Relaxed point defects in MgZnO2 (R-3m)

Each is one defect in a periodic cell, named by the atoms that it adds and removes. Nearby atoms may have rearranged, and its site needn't be the most stable one. Unless it was free, the lattice is the bulk crystal's, which may come from another functional.

One interstitial Mg atom (Mg21O40Zn20, charge +2), loosely relaxed in r2SCAN:
81
Lattice="0 1.7325 9.7501 -7.5021 -4.3313 4.875 7.5021 -4.3313 4.875" pbc="T T T"
Zn -1.502 -0.917 2.372
Zn 1.489 -0.903 2.437
O 0.022 0 3.644
O -4.511 -2.609 3.679
O -1.501 -2.575 3.693
O 1.511 -2.61 3.681
O 4.494 -2.601 3.719
Mg -3.005 -1.722 4.849
Mg 0.003 -1.722 4.85
Mg 3.004 -1.743 4.847
Mg -1.5 -4.286 4.855
O -6.007 -3.483 6.032
O 3.01 -3.483 6.03
O 1.544 -0.894 5.981
O -1.503 -0.825 6.04
O 6.004 -3.467 6.076
O -3.008 -3.419 6.053
O 0.007 -3.421 6.052
Zn 3.015 -5.231 7.308
Zn -3.063 -5.076 7.298
Zn 0.064 -5.074 7.298
Zn -4.589 -2.704 7.293
Zn 1.587 -2.698 7.291
Zn -1.501 -2.581 7.302
Zn 4.478 -2.593 7.253
Zn 0.479 -0.298 7.445
O -1.5 -4.368 8.543
O 4.48 -4.332 8.517
O 2.99 -1.716 8.55
O 0.014 -6.933 8.598
O -4.51 -4.33 8.57
O 1.51 -4.33 8.567
O -3.007 -1.784 8.602
O 0.008 -1.783 8.598
Mg 6.002 -3.454 9.41
Mg 1.499 -6.073 9.722
Mg -6.012 -3.467 9.739
Mg 3.011 -3.466 9.737
Mg -1.498 -6.042 9.825
Mg -3.003 -3.479 9.751
Mg 0.005 -3.477 9.75
Mg -1.498 -0.893 9.765
Mg 1.546 -0.896 9.839
Mg -0.006 1.708 9.761
O -3.001 -5.198 10.915
O 0.004 -5.196 10.916
O 2.957 -5.223 10.854
O -4.533 -2.627 10.944
O -1.499 -2.621 10.929
O 1.533 -2.624 10.944
O 4.532 -2.592 10.899
O 0.021 -0.036 10.94
Mg 5.993 -3.453 11.758
Zn 0.026 -6.923 12.126
Zn -4.372 -4.313 12.18
Zn -1.502 -4.304 12.191
Zn 1.37 -4.307 12.182
Zn -2.998 -1.729 12.195
Zn 0 -1.729 12.196
Zn 3.017 -1.744 12.196
Zn 4.012 -4.641 12.325
O -1.498 -6.023 13.388
O 1.513 -6.048 13.427
O -2.996 -3.442 13.446
O -0.005 -3.442 13.447
O -5.978 -3.477 13.475
O 2.98 -3.476 13.475
O 6.005 -3.501 13.582
Mg -2.992 -5.182 14.606
Mg -0.007 -5.182 14.607
Mg -4.496 -2.591 14.61
Mg 1.496 -2.591 14.611
Mg 4.512 -2.623 14.634
Mg 2.956 -5.228 14.718
O -1.499 -4.248 15.725
O -0.035 -6.928 15.784
O 4.482 -4.367 15.812
O -4.464 -4.328 15.823
O 1.464 -4.329 15.824
Zn 1.489 -6.077 17.072
Zn -1.493 -5.479 17.168

One interstitial Mg atom (Mg21O40Zn20, charge +1, atomic moments summing to 0.7 μB), loosely relaxed in r2SCAN:
81
Lattice="0 1.7325 9.7501 -7.5021 -4.3313 4.875 7.5021 -4.3313 4.875" pbc="T T T"
Zn -1.502 -0.915 2.371
Zn 1.494 -0.904 2.437
O 0.025 -0.002 3.64
O -4.511 -2.612 3.678
O -1.5 -2.575 3.693
O 1.514 -2.613 3.679
O 4.491 -2.594 3.732
Mg -3.009 -1.721 4.847
Mg 0.007 -1.721 4.849
Mg 3.004 -1.743 4.846
Mg -1.5 -4.282 4.853
O -6.006 -3.485 6.032
O 3.007 -3.485 6.03
O -3.009 -3.42 6.048
O 0.004 -3.42 6.048
O 1.551 -0.9 5.977
O -1.505 -0.826 6.014
O 6.003 -3.462 6.078
Zn 3.011 -5.232 7.308
Zn -3.056 -5.078 7.297
Zn 0.058 -5.075 7.299
Zn -4.585 -2.7 7.295
Zn 1.583 -2.693 7.294
Zn -1.501 -2.564 7.304
Zn 4.475 -2.593 7.255
Zn 0.474 -0.295 7.444
O -1.498 -4.363 8.548
O 4.479 -4.334 8.513
O 0.02 -6.926 8.61
O -4.506 -4.331 8.569
O 1.51 -4.33 8.566
O -3.009 -1.791 8.617
O 0.015 -1.788 8.613
O 2.994 -1.717 8.554
Mg 6.002 -3.455 9.414
Mg 1.498 -6.073 9.721
Mg -6.011 -3.472 9.739
Mg 3.009 -3.47 9.736
Mg -1.497 -6.041 9.822
Mg -3.003 -3.481 9.753
Mg 0.005 -3.479 9.752
Mg -1.498 -0.892 9.766
Mg 1.547 -0.896 9.838
Mg -0.005 1.707 9.762
O 2.945 -5.231 10.847
O -3.001 -5.197 10.915
O 0.002 -5.194 10.917
O -4.534 -2.626 10.944
O -1.5 -2.622 10.932
O 1.531 -2.625 10.944
O 4.53 -2.595 10.871
O 0.024 -0.039 10.945
Mg 5.989 -3.453 11.769
Zn 0.029 -6.923 12.128
Zn -4.379 -4.313 12.183
Zn -1.502 -4.303 12.191
Zn 1.378 -4.31 12.184
Zn 3.034 -1.755 12.192
Zn -3.003 -1.729 12.194
Zn 0.003 -1.729 12.196
Zn 4.014 -4.642 12.321
O -1.497 -6.021 13.384
O 1.511 -6.05 13.431
O -2.993 -3.439 13.444
O -0.005 -3.439 13.445
O -5.967 -3.475 13.487
O 2.972 -3.474 13.489
O 6.011 -3.5 13.602
Mg -2.991 -5.18 14.605
Mg -0.009 -5.179 14.606
Mg -4.492 -2.591 14.611
Mg 1.492 -2.59 14.612
Mg 4.514 -2.625 14.634
Mg 2.956 -5.227 14.716
O -1.502 -4.237 15.715
O -0.039 -6.929 15.757
O 4.478 -4.37 15.817
O -4.465 -4.328 15.822
O 1.462 -4.329 15.823
Zn 1.472 -6.085 17.069
Zn -1.492 -5.478 17.163

One interstitial Zn atom (Mg20O40Zn21, charge +2), loosely relaxed in r2SCAN:
81
Lattice="0 1.7325 9.7501 -7.5021 -4.3313 4.875 7.5021 -4.3313 4.875" pbc="T T T"
Mg 0.007 -0.015 0.026
Zn -1.502 -0.913 2.378
Zn 1.492 -0.899 2.435
O 0.023 -0.002 3.648
O -4.513 -2.609 3.679
O -1.5 -2.579 3.689
O 1.514 -2.61 3.68
O 4.495 -2.603 3.715
Mg -3.011 -1.731 4.84
Mg 0.01 -1.731 4.841
Mg 3.007 -1.742 4.849
Mg -1.5 -4.289 4.856
Mg 4.499 -4.345 4.899
O -6.004 -3.48 6.036
O 3.006 -3.48 6.034
O 1.542 -0.891 5.985
O -1.502 -0.849 6.018
O 6.003 -3.462 6.08
O -3.007 -3.424 6.052
O 0.005 -3.425 6.05
Zn 3.012 -5.226 7.306
Zn -3.057 -5.088 7.298
Zn 0.059 -5.085 7.299
Zn -4.58 -2.697 7.293
Zn 1.574 -2.687 7.289
Zn -1.501 -2.594 7.302
Zn 4.48 -2.592 7.264
Zn 0.451 -0.27 7.429
O -1.499 -4.362 8.544
O 4.48 -4.334 8.521
O 2.99 -1.717 8.549
O 0.013 -6.934 8.594
O -4.507 -4.332 8.568
O 1.507 -4.33 8.565
O -3.006 -1.778 8.596
O 0.005 -1.773 8.589
Mg 6.003 -3.458 9.434
Mg 1.497 -6.071 9.725
Mg -6.003 -3.469 9.729
Mg 0.004 -3.477 9.749
Mg 3.002 -3.468 9.727
Mg -1.497 -6.042 9.817
Mg -3.002 -3.48 9.75
Mg -1.498 -0.903 9.777
Mg 1.541 -0.892 9.826
O -3.001 -5.199 10.917
O 0.004 -5.196 10.918
O 2.96 -5.221 10.858
O -4.528 -2.625 10.939
O -1.499 -2.622 10.928
O 1.53 -2.621 10.939
O 4.513 -2.589 10.883
O 0.023 -0.034 10.943
Zn 5.988 -3.46 11.801
Zn 0.022 -6.923 12.136
Zn -4.381 -4.314 12.179
Zn -1.502 -4.306 12.189
Zn 1.381 -4.31 12.179
Zn -2.999 -1.732 12.193
Zn 0.001 -1.732 12.194
Zn 3.009 -1.738 12.195
Zn 4.037 -4.62 12.313
O -1.498 -6.025 13.396
O 1.512 -6.049 13.426
O -2.996 -3.443 13.445
O -0.005 -3.443 13.445
O -5.98 -3.471 13.472
O 2.982 -3.471 13.473
O 6.006 -3.495 13.632
Mg -2.995 -5.176 14.599
Mg -0.005 -5.176 14.6
Mg -4.494 -2.591 14.613
Mg 1.494 -2.591 14.613
Mg 2.96 -5.226 14.707
O -1.499 -4.258 15.735
O -0.016 -6.924 15.77
O 4.481 -4.366 15.815
O -4.467 -4.328 15.819
O 1.467 -4.329 15.819
Zn 1.502 -6.069 17.071
Zn -1.493 -5.526 17.162

One interstitial Zn atom (Mg20O40Zn21, charge +1, atomic moments summing to 0.8 μB), relaxed in r2SCAN:
81
Lattice="0 1.7325 9.7501 -7.5021 -4.3313 4.875 7.5021 -4.3313 4.875" pbc="T T T"
Mg 0.011 -0.013 0.028
Zn -1.502 -0.911 2.377
Zn 1.5 -0.903 2.437
O 0.028 -0.005 3.64
O -4.516 -2.613 3.68
O -1.5 -2.587 3.686
O 1.52 -2.615 3.681
O 4.491 -2.585 3.73
Mg -3.016 -1.729 4.838
Mg 0.015 -1.73 4.839
Mg -1.499 -4.289 4.856
Mg 4.497 -4.345 4.898
Mg 3.006 -1.74 4.852
O -6.001 -3.48 6.039
O 3.001 -3.478 6.037
O -3.009 -3.429 6.046
O 0.006 -3.43 6.047
O -1.502 -0.871 5.976
O 1.55 -0.898 5.987
O 6.001 -3.454 6.085
Zn 3.004 -5.229 7.307
Zn -3.046 -5.093 7.299
Zn 0.051 -5.09 7.301
Zn -4.571 -2.689 7.295
Zn 1.566 -2.68 7.293
Zn -1.501 -2.568 7.301
Zn 4.478 -2.591 7.265
Zn 0.43 -0.26 7.428
O -1.498 -4.353 8.549
O 4.476 -4.337 8.513
O 2.991 -1.717 8.547
O 0.019 -6.917 8.607
O -4.501 -4.333 8.566
O 1.505 -4.331 8.564
O -3.013 -1.786 8.609
O 0.016 -1.781 8.605
Mg 6.002 -3.461 9.436
Mg 1.496 -6.071 9.726
Mg -5.999 -3.476 9.727
Mg 2.997 -3.474 9.726
Mg -1.497 -6.04 9.815
Mg -3.002 -3.479 9.752
Mg 0.004 -3.477 9.751
Mg -1.498 -0.904 9.78
Mg 1.543 -0.892 9.826
O 4.493 -2.581 10.839
O -3 -5.194 10.918
O 0.001 -5.192 10.919
O 2.947 -5.23 10.858
O -4.526 -2.625 10.94
O -1.5 -2.624 10.932
O 1.523 -2.624 10.94
O 0.029 -0.038 10.954
Zn 5.987 -3.461 11.802
Zn 0.023 -6.923 12.137
Zn -4.394 -4.313 12.182
Zn -1.502 -4.306 12.19
Zn 1.392 -4.312 12.182
Zn 3.031 -1.752 12.189
Zn -3.005 -1.733 12.191
Zn 0.005 -1.733 12.194
Zn 4.059 -4.609 12.306
O 1.512 -6.05 13.425
O -1.497 -6.023 13.39
O -2.994 -3.439 13.443
O -0.004 -3.441 13.443
O -5.966 -3.473 13.484
O 2.97 -3.473 13.485
O 6.01 -3.492 13.682
Mg -2.993 -5.17 14.597
Mg -0.007 -5.171 14.599
Mg -4.493 -2.592 14.614
Mg 1.494 -2.593 14.615
Mg 2.96 -5.225 14.704
O 0 -6.916 15.724
O -1.501 -4.247 15.735
O 4.474 -4.369 15.825
O -4.468 -4.326 15.819
O 1.466 -4.328 15.82
Zn 1.477 -6.083 17.066
Zn -1.493 -5.545 17.158

O in place of one Mg atom (Mg19O41Zn20, charge +2), loosely relaxed in r2SCAN:
80
Lattice="0 1.7325 9.7501 -7.5021 -4.3313 4.875 7.5021 -4.3313 4.875" pbc="T T T"
Zn 1.482 -0.852 2.426
Zn -1.478 -0.824 2.373
O -4.544 -2.628 3.691
O -1.513 -2.606 3.691
O 1.505 -2.599 3.69
O 4.525 -2.608 3.683
O 0.006 0.001 3.691
Mg -0.003 -1.737 4.845
Mg -4.444 -4.28 4.946
Mg -1.512 -4.327 4.874
Mg 1.512 -4.315 4.871
Mg 4.55 -4.319 4.89
Mg -3.005 -1.729 4.855
Mg 3.017 -1.744 4.863
O 2.984 -3.453 6.049
O -1.513 -0.873 6.023
O -0.001 -3.468 6.066
O -2.979 -3.449 6.071
O 1.512 -0.832 6.091
O -5.865 -3.38 6.163
O 5.904 -3.419 6.154
Zn -0.079 -0.06 7.234
Zn -2.981 -5.208 7.327
Zn 3.021 -5.164 7.304
Zn -0.004 -5.145 7.286
Zn -1.503 -2.603 7.308
Zn 1.508 -2.584 7.308
Zn 4.488 -2.602 7.335
Zn -4.48 -2.594 7.365
O 0.021 -6.819 8.462
O -3.026 -1.732 8.542
O -4.482 -4.324 8.573
O -1.485 -4.324 8.561
O 1.495 -4.326 8.561
O 4.472 -4.333 8.588
O 0.009 -1.683 8.565
O 2.964 -1.673 8.566
Mg 1.486 -6.08 9.746
Mg -6.002 -3.457 9.748
Mg -2.983 -3.464 9.745
Mg 2.992 -3.467 9.75
Mg 5.99 -3.453 9.727
Mg -1.474 -6.122 9.763
Mg -0.004 -3.483 9.752
Mg 1.489 -0.946 9.824
Mg -1.49 -0.848 9.757
O -2.972 -5.187 10.893
O 0.012 -5.217 10.931
O -1.492 -2.605 10.931
O 4.487 -2.596 10.925
O 3.027 -5.207 10.967
O -4.518 -2.609 10.971
O 1.493 -2.635 10.95
O 0.007 -0.149 11.031
Zn -0.035 -6.981 12.127
Zn -4.377 -4.383 12.09
Zn 4.466 -4.315 12.149
Zn -1.49 -4.361 12.183
Zn 1.491 -4.365 12.196
Zn -0.009 -1.78 12.225
Zn -2.99 -1.713 12.188
Zn 3.015 -1.736 12.21
O 5.902 -3.556 13.338
O -3.078 -3.46 13.439
O 3.007 -3.463 13.436
O -0.021 -3.441 13.427
O 1.499 -6.056 13.465
O -1.512 -6.034 13.469
O -6.218 -3.336 13.644
O -7.179 -2.792 14.395
Mg -3.017 -5.181 14.632
Mg -0.015 -5.194 14.615
Mg 3.007 -5.179 14.62
O -4.541 -4.31 15.797
O -1.505 -4.314 15.805
O 1.503 -4.298 15.776
O 4.506 -4.331 15.799
O 0.018 -6.94 15.862
Zn 1.516 -5.949 16.981
Zn -1.473 -6.068 17.092

O in place of one Mg atom (Mg19O41Zn20, charge -2), loosely relaxed in r2SCAN:
80
Lattice="0 1.7325 9.7501 -7.5021 -4.3313 4.875 7.5021 -4.3313 4.875" pbc="T T T"
Zn -1.594 -0.751 2.464
Zn 1.592 -0.75 2.459
O -4.511 -2.588 3.693
O 4.506 -2.59 3.694
O -1.55 -2.639 3.756
O 1.544 -2.641 3.756
O -0.003 0.081 3.779
Mg -0.002 -1.714 4.842
Mg -3.01 -1.751 4.875
Mg 3.005 -1.753 4.874
O -0.002 -3.494 6.029
O -1.508 -0.88 6.02
O 1.504 -0.88 6.019
O -2.999 -3.484 6.061
O 2.996 -3.483 6.062
O -5.877 -3.378 6.152
O 5.873 -3.378 6.154
Zn -2.973 -5.203 7.305
Zn -0.002 -5.169 7.289
Zn 2.97 -5.202 7.307
Zn -4.481 -2.573 7.331
Zn -1.499 -2.584 7.257
Zn 1.493 -2.585 7.258
Zn 4.477 -2.573 7.334
Zn -0.004 0.076 7.379
O -0.003 -6.789 8.476
O -3.029 -1.759 8.541
O -0.003 -1.784 8.464
O 3.021 -1.756 8.543
O -4.487 -4.352 8.594
O -1.515 -4.314 8.565
O 1.509 -4.312 8.567
O 4.481 -4.349 8.597
Mg -1.552 -0.839 9.619
Mg 1.541 -0.836 9.619
Mg -1.465 -6.11 9.745
Mg 1.46 -6.11 9.744
Mg -2.988 -3.458 9.729
Mg -0.004 -3.451 9.719
Mg 2.982 -3.457 9.729
Mg -6.004 -3.441 9.776
Mg 6 -3.441 9.777
O -0.006 0.218 10.175
O -2.998 -5.164 10.909
O -0.001 -5.18 10.923
O 2.994 -5.162 10.909
O -4.459 -2.56 10.881
O -1.483 -2.565 10.889
O 1.479 -2.565 10.888
O 4.455 -2.559 10.88
O 0 0.008 11.62
Zn 0 -7.034 12.109
Zn -4.445 -4.312 12.104
Zn 4.438 -4.309 12.107
Zn -1.501 -4.365 12.183
Zn 1.496 -4.366 12.183
Zn -0.001 -1.851 12.246
Zn -2.977 -1.715 12.18
Zn 2.972 -1.716 12.179
O -5.826 -3.516 13.23
O 5.822 -3.515 13.23
O -2.965 -3.464 13.431
O -0.002 -3.486 13.445
O 2.957 -3.466 13.43
O -1.499 -6.045 13.456
O 1.495 -6.045 13.456
Mg -2.996 -5.185 14.618
Mg -0.002 -5.206 14.624
Mg 2.994 -5.186 14.619
Mg -4.588 -2.6 14.6
Mg -1.522 -2.606 14.627
Mg 1.519 -2.605 14.628
Mg 4.587 -2.603 14.602
O -0.001 -6.9 15.811
O -4.521 -4.32 15.771
O -1.516 -4.329 15.788
O 1.514 -4.328 15.787
O 4.517 -4.319 15.776
Zn -1.45 -6.076 17.136
Zn 1.445 -6.076 17.136

O in place of one Mg atom (Mg19O41Zn20, charge -4), relaxed in r2SCAN:
80
Lattice="0 1.7325 9.7501 -7.5021 -4.3313 4.875 7.5021 -4.3313 4.875" pbc="T T T"
O 0.04 -0.12 1.302
Zn -1.39 -0.853 2.285
Zn 1.434 -0.834 2.338
O -4.46 -2.572 3.599
O 4.462 -2.577 3.608
O -1.515 -2.598 3.707
O 1.517 -2.597 3.707
O -0.002 0.033 3.902
Mg -4.556 -4.304 4.853
Mg 4.549 -4.31 4.852
Mg -2.986 -1.736 4.861
Mg -0.002 -1.703 4.86
Mg 2.987 -1.741 4.867
O -2.866 -3.483 6.045
O 0.003 -3.483 6.01
O 2.875 -3.485 6.041
O 5.548 -3.159 6.046
O -5.52 -3.119 6.04
O -1.491 -0.876 6.061
O 1.492 -0.878 6.061
Zn -3.023 -5.174 7.28
Zn 0 -5.158 7.277
Zn 3.035 -5.171 7.28
Zn -1.477 -2.594 7.275
Zn 1.489 -2.59 7.281
Zn -4.394 -2.536 7.387
Zn 4.419 -2.548 7.388
Zn 0 0.071 7.37
O 0.001 -6.777 8.458
O -0.003 -1.791 8.478
O -4.517 -4.355 8.566
O -1.52 -4.315 8.567
O 1.516 -4.308 8.566
O 4.51 -4.347 8.567
O -3.013 -1.753 8.596
O 3.007 -1.745 8.591
Mg -1.501 -6.071 9.699
Mg 1.506 -6.056 9.687
Mg -3.043 -3.477 9.735
Mg 3.037 -3.462 9.731
Mg -6.018 -3.447 9.737
Mg 6.014 -3.446 9.73
Mg -1.496 -0.848 9.705
Mg 1.472 -0.827 9.723
Mg -0.002 -3.432 9.782
O 0.002 -5.21 10.902
O -3.118 -5.105 10.905
O 3.125 -5.082 10.904
O -1.618 -2.765 10.931
O 1.61 -2.748 10.932
O -4.538 -2.55 10.889
O 4.537 -2.542 10.891
O -0.027 -0.698 10.896
Zn 0.025 -7.1 11.908
Zn -4.496 -4.288 12.14
Zn 4.499 -4.281 12.135
Zn -1.541 -4.419 12.153
Zn 1.544 -4.416 12.152
Zn -2.953 -1.735 12.154
Zn 2.96 -1.733 12.153
Zn 0.002 -1.877 12.292
O -5.892 -3.527 13.33
O 5.889 -3.529 13.333
O -1.506 -6.008 13.464
O 1.498 -6.013 13.462
O -0.001 -3.472 13.455
O -2.995 -3.447 13.464
O 2.99 -3.449 13.463
Mg -2.993 -5.168 14.637
Mg -0.002 -5.206 14.61
Mg 2.987 -5.171 14.638
Mg -1.502 -2.605 14.611
Mg 1.501 -2.607 14.613
O -0.002 -6.889 15.833
O -4.514 -4.32 15.775
O -1.501 -4.315 15.779
O 1.5 -4.318 15.78
O 4.514 -4.325 15.771
Zn -1.448 -6.071 17.137
Zn 1.45 -6.071 17.137

O in place of one Mg atom (Mg19O41Zn20, charge +1, atomic moments summing to 0.9 μB), loosely relaxed in r2SCAN:
80
Lattice="0 1.7325 9.7501 -7.5021 -4.3313 4.875 7.5021 -4.3313 4.875" pbc="T T T"
Zn 1.463 -0.872 2.416
Zn -1.461 -0.84 2.372
O -4.535 -2.619 3.696
O -1.524 -2.608 3.706
O 1.518 -2.592 3.713
O 4.52 -2.608 3.684
O 0.001 0.003 3.696
Mg -0.004 -1.739 4.845
Mg -1.511 -4.327 4.874
Mg 1.513 -4.315 4.873
Mg 4.552 -4.322 4.886
Mg -3.001 -1.729 4.853
Mg 3.014 -1.744 4.866
Mg -4.444 -4.278 4.951
O -1.516 -0.873 6.022
O -2.977 -3.451 6.071
O 2.988 -3.453 6.054
O 0.001 -3.449 6.053
O 5.914 -3.422 6.147
O 1.507 -0.826 6.102
O -5.856 -3.378 6.171
Zn -0.088 -0.057 7.234
Zn -2.981 -5.207 7.325
Zn 3.015 -5.162 7.308
Zn -0.007 -5.131 7.276
Zn -1.501 -2.601 7.309
Zn 1.506 -2.587 7.314
Zn 4.492 -2.608 7.328
Zn -4.481 -2.596 7.365
O 0.015 -6.781 8.432
O -3.029 -1.728 8.546
O -4.488 -4.32 8.578
O -1.502 -4.305 8.564
O 1.51 -4.308 8.568
O 4.474 -4.328 8.588
O 0.004 -1.69 8.575
O 2.965 -1.668 8.568
Mg -1.465 -6.122 9.743
Mg 1.475 -6.083 9.729
Mg -6.006 -3.456 9.748
Mg -2.983 -3.464 9.747
Mg -0.005 -3.481 9.75
Mg 2.99 -3.466 9.746
Mg 5.99 -3.449 9.726
Mg 1.479 -0.945 9.841
Mg -1.478 -0.843 9.773
O -2.979 -5.196 10.894
O 0.011 -5.217 10.924
O -1.512 -2.621 10.929
O 1.511 -2.649 10.948
O 4.489 -2.599 10.92
O 3.035 -5.21 10.965
O -4.524 -2.605 10.973
O 0.004 -0.175 11.063
Zn -0.029 -6.981 12.127
Zn -4.38 -4.382 12.095
Zn 4.465 -4.313 12.15
Zn -1.488 -4.356 12.177
Zn 1.491 -4.362 12.193
Zn -0.012 -1.794 12.234
Zn -2.988 -1.715 12.191
Zn 3.013 -1.737 12.21
O 5.886 -3.561 13.325
O -3.082 -3.455 13.438
O -0.02 -3.456 13.441
O 3.004 -3.461 13.437
O 1.496 -6.054 13.463
O -1.517 -6.037 13.459
O -6.18 -3.369 13.634
O -7.137 -2.803 14.384
Mg -3.02 -5.181 14.631
Mg -0.019 -5.19 14.616
Mg 3.007 -5.176 14.62
O 0.013 -6.939 15.847
O -4.537 -4.313 15.804
O -1.523 -4.318 15.783
O 1.515 -4.297 15.761
O 4.508 -4.331 15.802
Zn 1.501 -5.932 16.989
Zn -1.456 -6.056 17.096

O in place of one Mg atom (Mg19O41Zn20, charge -1, atomic moments summing to 0.9 μB), loosely relaxed in r2SCAN:
80
Lattice="0 1.7325 9.7501 -7.5021 -4.3313 4.875 7.5021 -4.3313 4.875" pbc="T T T"
Zn -1.608 -0.752 2.493
Zn 1.598 -0.752 2.491
O -4.509 -2.595 3.693
O -1.519 -2.605 3.7
O 1.511 -2.608 3.702
O 4.502 -2.596 3.694
O 0 0.046 3.754
Mg -4.569 -4.326 4.869
Mg 4.562 -4.326 4.87
Mg -3.013 -1.75 4.877
Mg -0.003 -1.718 4.853
Mg 3.008 -1.75 4.876
O -2.986 -3.478 6.048
O -0.003 -3.48 6.026
O 2.981 -3.478 6.047
O -1.508 -0.876 6.034
O 1.504 -0.878 6.034
O -5.877 -3.392 6.163
O 5.873 -3.393 6.165
Zn -2.969 -5.2 7.309
Zn -0.002 -5.175 7.291
Zn 2.965 -5.199 7.309
Zn -4.484 -2.577 7.335
Zn -1.5 -2.598 7.269
Zn 1.493 -2.598 7.269
Zn 4.48 -2.575 7.333
Zn -0.002 0.044 7.343
O -0.003 -6.802 8.481
O -3.036 -1.757 8.544
O -0.003 -1.763 8.504
O 3.032 -1.757 8.543
O -4.481 -4.35 8.605
O -1.512 -4.313 8.568
O 1.507 -4.312 8.568
O 4.476 -4.349 8.605
Mg -1.559 -0.871 9.622
Mg 1.557 -0.873 9.619
Mg -1.467 -6.121 9.749
Mg 1.462 -6.12 9.748
Mg -2.988 -3.463 9.736
Mg -0.002 -3.465 9.723
Mg 2.983 -3.462 9.737
Mg -6.006 -3.44 9.774
Mg 6.002 -3.44 9.775
O 0.006 0.414 10.063
O -2.999 -5.163 10.919
O -0.001 -5.185 10.924
O 2.996 -5.162 10.919
O -4.473 -2.574 10.905
O -1.479 -2.557 10.891
O 1.475 -2.555 10.89
O 4.47 -2.572 10.907
O -0.011 0.041 11.437
Zn -0.002 -7.028 12.105
Zn -4.439 -4.316 12.115
Zn 4.434 -4.316 12.117
Zn -1.498 -4.377 12.188
Zn 1.493 -4.377 12.189
Zn -0.001 -1.855 12.226
Zn -2.991 -1.721 12.172
Zn 2.985 -1.719 12.175
O -5.84 -3.533 13.267
O 5.836 -3.535 13.27
O -2.973 -3.462 13.429
O -0.003 -3.482 13.444
O 2.967 -3.461 13.427
O -1.495 -6.051 13.464
O 1.491 -6.051 13.463
Mg -2.991 -5.189 14.626
Mg -0.002 -5.209 14.631
Mg 2.987 -5.189 14.625
Mg -1.516 -2.602 14.619
Mg 1.51 -2.603 14.62
O -0.002 -6.916 15.826
O -4.538 -4.322 15.777
O -1.518 -4.325 15.79
O 1.515 -4.325 15.79
O 4.532 -4.324 15.776
Zn -1.449 -6.07 17.14
Zn 1.444 -6.07 17.14

O in place of one Mg atom (Mg19O41Zn20, charge -3, atomic moments summing to 0.9 μB), loosely relaxed in r2SCAN:
80
Lattice="0 1.7325 9.7501 -7.5021 -4.3313 4.875 7.5021 -4.3313 4.875" pbc="T T T"
O 0.229 -0.525 1.211
Zn -1.405 -0.872 2.298
Zn 1.587 -0.871 2.489
O -4.479 -2.56 3.637
O -1.505 -2.567 3.693
O 1.511 -2.583 3.705
O 4.483 -2.579 3.659
O -0.008 0.082 3.788
Mg -2.99 -1.712 4.843
Mg -4.6 -4.28 4.875
Mg -1.52 -4.322 4.864
Mg 1.515 -4.328 4.877
Mg 4.567 -4.3 4.863
Mg -0.01 -1.68 4.861
Mg 2.996 -1.741 4.883
O -2.939 -3.453 6.04
O 0.002 -3.462 6.009
O 2.946 -3.46 6.044
O -1.495 -0.853 6.03
O 1.488 -0.86 6.029
O 5.757 -3.258 6.112
O -5.701 -3.128 6.09
Zn -2.982 -5.182 7.285
Zn 3.026 -5.17 7.286
Zn 0.002 -5.147 7.28
Zn -1.493 -2.585 7.258
Zn 1.496 -2.562 7.293
Zn 4.466 -2.55 7.366
Zn -4.434 -2.513 7.357
Zn -0.002 0.084 7.373
O -0.002 -6.769 8.468
O -0.022 -1.772 8.459
O -4.511 -4.346 8.575
O -1.529 -4.309 8.553
O 1.512 -4.286 8.554
O 4.51 -4.326 8.55
O -3.029 -1.757 8.574
O 2.992 -1.725 8.581
Mg -1.564 -0.86 9.643
Mg -1.487 -6.067 9.721
Mg 1.495 -6.017 9.69
Mg -3.037 -3.487 9.74
Mg -6.025 -3.414 9.747
Mg 3.018 -3.441 9.726
Mg 6.007 -3.418 9.723
Mg 1.449 -0.778 9.731
Mg -0.015 -3.414 9.771
O -3.085 -5.167 10.909
O -0.003 -5.189 10.89
O 3.092 -5.101 10.893
O -1.621 -2.779 10.942
O 1.583 -2.715 10.944
O -4.524 -2.558 10.898
O 4.52 -2.54 10.896
O -0.127 -0.741 10.86
Zn 0.039 -7.234 11.866
Zn 4.482 -4.279 12.12
Zn -1.511 -4.425 12.165
Zn 1.505 -4.42 12.154
Zn -4.483 -4.297 12.154
Zn 2.992 -1.756 12.157
Zn -2.971 -1.749 12.159
Zn 0.007 -1.879 12.303
O -5.89 -3.515 13.317
O 5.874 -3.526 13.325
O -1.535 -5.993 13.475
O 1.515 -6 13.476
O 0.001 -3.46 13.473
O -3.007 -3.429 13.466
O 2.992 -3.438 13.459
Mg -3.004 -5.155 14.631
Mg -0.007 -5.197 14.606
Mg 2.98 -5.166 14.638
O -0.006 -6.885 15.819
O -4.504 -4.314 15.787
O -1.507 -4.299 15.79
O 1.508 -4.3 15.796
O 4.517 -4.313 15.771
Zn -1.441 -6.068 17.142
Zn 1.448 -6.063 17.145
